Cd3Al2GaAs3Se3 (Cm)

Cd3Al2GaAs3Se3 was modelled from CdAlAsSe (R3m; itself a constructed crystal) by replacing 33.3% of the Al by Ga in an ordered pattern.

How was it computed?
VASP relaxed the cell in r2SCAN, with PBE PAW potentials (Al, Ga_d, As, Se, Cd), a 450 eV cutoff, Gaussian smearing of 0.02 eV. A copy was also relaxed with the hybrid HSE06 (VASP) and PBEsol (VASP).

Computing times, on virtual CPUs of a shared Intel Xeon server
Method | k-points | One run
r2SCAN (VASP) | 4×4×4 | not given
r2SCAN (GPAW) | 4×4×4 | 5.8 min on 8 CPUs
PBEsol (VASP) | 4×4×4 | not given
r2SCAN+D4 (VASP) | 4×4×4 | not given
OFR2 (VASP) | 4×4×4 | not given
HSE12 (VASP) | 2×2×2 | not given
HSE06 (VASP) | 2×2×2 | not given
One run is the wall time to compute the 12-atom cell from scratch, at fixed geometry with those k-points, plus any analysis of its bands, orbitals and charges, which differs between methods. Semilocal runs correct the energies, forces and stresses of HSE12 (VASP) and HSE06 (VASP) for a coarse k-mesh, and a single run's time leaves them out.

The HSE06 k-mesh is coarse, which can put its gap about 0.05 eV off.

What does the calculation predict?
Property | r2SCAN | HSE06 | PBEsol
Band gap (eV) | 1.31 | 1.69 | 0.77
Formation energy (eV/atom) | −0.637 | −0.640 | −0.460
Volume per atom (Å³) | 25.44 | 25.52 | 25.19
Bulk modulus (GPa) | 62 | n/a | 61
Harmonic-mean electron mass (m_e) | 0.097 | 0.102 | 0.065
Harmonic-mean hole mass (m_e) | 0.22 | 0.22 | 0.15

In r2SCAN the gap is direct in this ordered cell; the valence edge is mainly As p and Se p.

What is known of its stability?
At 0 K, PBEsol finds no imaginary vibration at the zone centre.

Where are the atoms?
The crystal is monoclinic (Cm). Its primitive cell in POSCAR format:
Cd3Al2GaAs3Se3
1.0
-6.178 -3.5668 0.0003
6.178 -3.567 -0.0001
2.0591 1.1888 6.928
Ga Al As Se Cd
1 2 3 3 3
Direct
0.8411 0.6667 0.5225
0.1719 0.3334 0.5153
0.5051 0.9999 0.5153
0.5397 0.332 0.6228
0.8744 0.0014 0.6228
0.209 0.6667 0.623
0.7226 0.6667 0.1669
0.0554 0.3336 0.1667
0.3885 0.9997 0.1667
0.998 0.999 0.9986
0.3346 0.6667 0.9989
0.6657 0.3344 0.9986